Relaxed crystal structures

DyPtAuIn (F-43m), relaxed in PBE:
{"group": "F-43m", "cell": {"a": 6.905}, "sites": [["Dy", "4a", 0, 0, 0], ["Au", "4c", 0.25, 0.25, 0.25], ["Pt", "4d", 0.75, 0.75, 0.75], ["In", "4b", 0.5, 0.5, 0.5]]}

DyPt2In (Fm-3m), relaxed in PBE:
{"group": "Fm-3m", "cell": {"a": 6.806}, "sites": [["Dy", "4a", 0, 0, 0], ["Pt", "8c", 0.25, 0.25, 0.25], ["In", "4b", 0.5, 0.5, 0.5]]}

DyPtAuIn (P4/nmm), relaxed in PBE:
{"group": "P4/nmm", "origin": 2, "cell": {"a": 4.836, "c": 7.061}, "sites": [["Pt", "2a", 0.75, 0.25, 0], ["Au", "2b", 0.75, 0.25, 0.5], ["Dy", "2c", 0.25, 0.25, 0.2403], ["In", "2c", 0.25, 0.25, 0.7632]]}

DyPtIn (P-62m), relaxed in PBE:
{"group": "P-62m", "cell": {"a": 7.684, "c": 3.869}, "sites": [["Dy", "3g", 0.5942, 0, 0.5], ["In", "3f", 0.2609, 0, 0], ["Pt", "2c", "1/3", "2/3", 0], ["Pt", "1b", 0, 0, 0.5]]}

DyPdPtIn (P4/nmm), relaxed in PBE:
{"group": "P4/nmm", "origin": 2, "cell": {"a": 4.825, "c": 6.765}, "sites": [["Pt", "2a", 0.75, 0.25, 0], ["Pd", "2b", 0.75, 0.25, 0.5], ["Dy", "2c", 0.25, 0.25, 0.2436], ["In", "2c", 0.25, 0.25, 0.7455]]}

DyNi4In (F-43m), relaxed in PBE:
{"group": "F-43m", "cell": {"a": 7.055}, "sites": [["Dy", "4a", 0, 0, 0], ["In", "4c", 0.25, 0.25, 0.25], ["Ni", "16e", 0.6241, 0.6241, 0.6241]]}

Dy2PtAu3In2 (P-4m2), relaxed in PBE:
{"group": "P-4m2", "cell": {"a": 4.91, "c": 6.972}, "sites": [["Pt", "1a", 0, 0, 0], ["Au", "1b", 0.5, 0.5, 0], ["Au", "1c", 0.5, 0.5, 0.5], ["Au", "1d", 0, 0, 0.5], ["Dy", "2g", 0, 0.5, 0.2446], ["In", "2g", 0, 0.5, 0.7559]]}

DyPtAuIn (P42/mmc), relaxed in PBE:
{"group": "P4_2/mmc", "cell": {"a": 4.911, "c": 6.817}, "sites": [["Pt", "2e", 0, 0, 0.25], ["Au", "2f", 0.5, 0.5, 0.25], ["Dy", "2c", 0, 0.5, 0], ["In", "2d", 0, 0.5, 0.5]]}

Dy2PtAu3In2 (R3m), relaxed in PBE:
{"group": "R3m", "cell": {"a": 4.92, "c": 24.102}, "sites": [["Dy", "3a", 0, 0, 0.001], ["Pt", "3a", 0, 0, 0.123], ["In", "3a", 0, 0, 0.2453], ["Au", "3a", 0, 0, 0.3721], ["Dy", "3a", 0, 0, 0.4964], ["Au", "3a", 0, 0, 0.6239], ["In", "3a", 0, 0, 0.7516], ["Au", "3a", 0, 0, 0.8752]]}
